Relaxed structures: monolayer BiOI on Co(10-10)

The learned potential PET-MAD placed the sheet on the contact. DFT then relaxed the sheet and the contact's outer planes.

The sheet on a slab of the contact (Bi10Co64I10O10), relaxed in r2SCAN+rVV10:
94
Lattice="3.9845 0 0 0 19.9223 0 0 0 29.3636" pbc="T T F"
Co 1.992 0 6.752
Co 1.992 2.49 6.752
Co 1.992 4.981 6.752
Co 1.992 7.471 6.752
Co 1.992 9.961 6.752
Co 1.992 12.451 6.752
Co 1.992 14.942 6.752
Co 1.992 17.432 6.752
Co 0 1.245 7.357
Co 0 3.735 7.357
Co 0 6.226 7.357
Co 0 8.716 7.357
Co 0 11.206 7.357
Co 0 13.697 7.357
Co 0 16.187 7.357
Co 0 18.677 7.357
Co 1.992 1.245 8.798
Co 1.992 3.735 8.798
Co 1.992 6.226 8.798
Co 1.992 8.716 8.798
Co 1.992 11.206 8.798
Co 1.992 13.697 8.798
Co 1.992 16.187 8.798
Co 1.992 18.677 8.798
Co 0 0 9.489
Co 0 2.49 9.489
Co 0 4.981 9.489
Co 0 7.471 9.489
Co 0 9.961 9.489
Co 0 12.451 9.489
Co 0 14.942 9.489
Co 0 17.432 9.489
Co 1.992 0 10.944
Co 1.992 2.49 10.944
Co 1.992 4.981 10.944
Co 1.992 7.471 10.944
Co 1.992 9.961 10.944
Co 1.992 12.451 10.944
Co 1.992 14.942 10.944
Co 1.992 17.432 10.944
Co 0 1.245 11.64
Co 0 3.735 11.64
Co 0 6.226 11.64
Co 0 8.716 11.64
Co 0 11.206 11.64
Co 0 13.697 11.64
Co 0 16.187 11.64
Co 0 18.677 11.64
Co 1.991 1.243 13.036
Co 1.991 3.733 13.05
Co 1.991 6.229 13.05
Co 1.991 8.719 13.036
Co 1.991 11.207 13.05
Co 1.991 13.696 13.044
Co 1.991 16.188 13.044
Co 1.991 18.677 13.05
Co 3.983 -0.001 13.713
Co 3.983 2.481 13.702
Co 3.983 4.981 13.728
Co 3.983 7.481 13.702
Co 3.983 9.963 13.713
Co 3.983 12.456 13.725
Co 3.984 14.942 13.672
Co 3.983 17.429 13.725
I 3.966 1.014 16.232
I 3.966 8.945 16.232
I 3.965 12.929 16.331
I 3.965 16.952 16.331
I 3.965 4.98 16.362
Bi 1.97 2.99 18.231
Bi 1.97 6.969 18.231
Bi 1.971 10.948 18.223
Bi 1.97 14.941 18.225
Bi 1.971 18.933 18.223
O 1.971 1 19.43
O 3.963 2.986 19.428
O 1.971 4.98 19.423
O 3.963 6.974 19.428
O 1.971 8.959 19.43
O 3.963 10.946 19.425
O 1.971 12.941 19.413
O 3.963 14.941 19.417
O 1.971 16.941 19.413
O 3.963 18.935 19.425
Bi 3.963 0.995 20.666
Bi 3.963 4.98 20.668
Bi 3.963 8.963 20.666
Bi 3.963 12.943 20.655
Bi 3.963 16.939 20.655
I 1.971 2.992 22.508
I 1.971 6.967 22.508
I 1.971 10.96 22.503
I 1.971 14.941 22.49
I 1.971 18.921 22.503

The sheet on a slab of the contact (Bi10Co80I10O10), relaxed in r2SCAN+rVV10:
110
Lattice="3.9845 0 0 0 19.9223 0 0 0 31.4354" pbc="T T F"
Co 1.992 1.245 6.732
Co 1.992 3.735 6.732
Co 1.992 6.226 6.732
Co 1.992 8.716 6.732
Co 1.992 11.206 6.732
Co 1.992 13.697 6.732
Co 1.992 16.187 6.732
Co 1.992 18.677 6.732
Co 0 0 7.33
Co 0 2.49 7.33
Co 0 4.981 7.33
Co 0 7.471 7.33
Co 0 9.961 7.33
Co 0 12.451 7.33
Co 0 14.942 7.33
Co 0 17.432 7.33
Co 1.992 0 8.774
Co 1.992 2.49 8.774
Co 1.992 4.981 8.774
Co 1.992 7.471 8.774
Co 1.992 9.961 8.774
Co 1.992 12.451 8.774
Co 1.992 14.942 8.774
Co 1.992 17.432 8.774
Co 0 1.245 9.459
Co 0 3.735 9.459
Co 0 6.226 9.459
Co 0 8.716 9.459
Co 0 11.206 9.459
Co 0 13.697 9.459
Co 0 16.187 9.459
Co 0 18.677 9.459
Co 1.992 1.245 10.915
Co 1.992 3.735 10.915
Co 1.992 6.226 10.915
Co 1.992 8.716 10.915
Co 1.992 11.206 10.915
Co 1.992 13.697 10.915
Co 1.992 16.187 10.915
Co 1.992 18.677 10.915
Co 0 0 11.595
Co 0 2.49 11.595
Co 0 4.981 11.595
Co 0 7.471 11.595
Co 0 9.961 11.595
Co 0 12.451 11.595
Co 0 14.942 11.595
Co 0 17.432 11.595
Co 1.992 0 13.042
Co 1.992 2.49 13.042
Co 1.992 4.981 13.042
Co 1.992 7.471 13.042
Co 1.992 9.961 13.042
Co 1.992 12.451 13.042
Co 1.992 14.942 13.042
Co 1.992 17.432 13.042
Co 0 1.245 13.744
Co 0 3.735 13.744
Co 0 6.226 13.744
Co 0 8.716 13.744
Co 0 11.206 13.744
Co 0 13.697 13.744
Co 0 16.187 13.744
Co 0 18.677 13.744
Co 1.991 1.243 15.143
Co 1.991 8.718 15.142
Co 1.991 3.733 15.155
Co 1.991 6.228 15.155
Co 1.991 11.209 15.153
Co 1.991 13.698 15.151
Co 1.991 16.187 15.15
Co 1.991 18.676 15.153
Co 3.984 2.482 15.804
Co 3.983 4.981 15.829
Co 3.984 7.48 15.808
Co 3.983 9.964 15.813
Co 3.983 12.456 15.825
Co 3.984 14.943 15.776
Co 3.983 17.429 15.825
Co 3.983 19.92 15.814
I 3.964 0.987 18.327
I 3.964 8.913 18.316
I 3.963 12.898 18.429
I 3.963 16.921 18.42
I 3.962 4.952 18.457
Bi 1.968 2.96 20.329
Bi 1.968 6.939 20.328
Bi 1.968 10.917 20.32
Bi 1.968 14.91 20.319
Bi 1.968 18.903 20.32
O 1.968 0.97 21.526
O 3.961 2.956 21.524
O 1.968 4.95 21.519
O 3.961 6.944 21.525
O 1.968 8.929 21.528
O 3.961 10.915 21.52
O 1.968 12.91 21.507
O 3.961 14.91 21.511
O 1.968 16.91 21.508
O 3.961 18.905 21.52
Bi 3.96 0.966 22.763
Bi 3.96 4.95 22.765
Bi 3.96 8.933 22.764
Bi 3.96 12.913 22.75
Bi 3.96 16.908 22.75
I 1.968 2.962 24.604
I 1.968 6.937 24.605
I 1.968 10.931 24.598
I 1.968 14.91 24.584
I 1.968 18.89 24.597
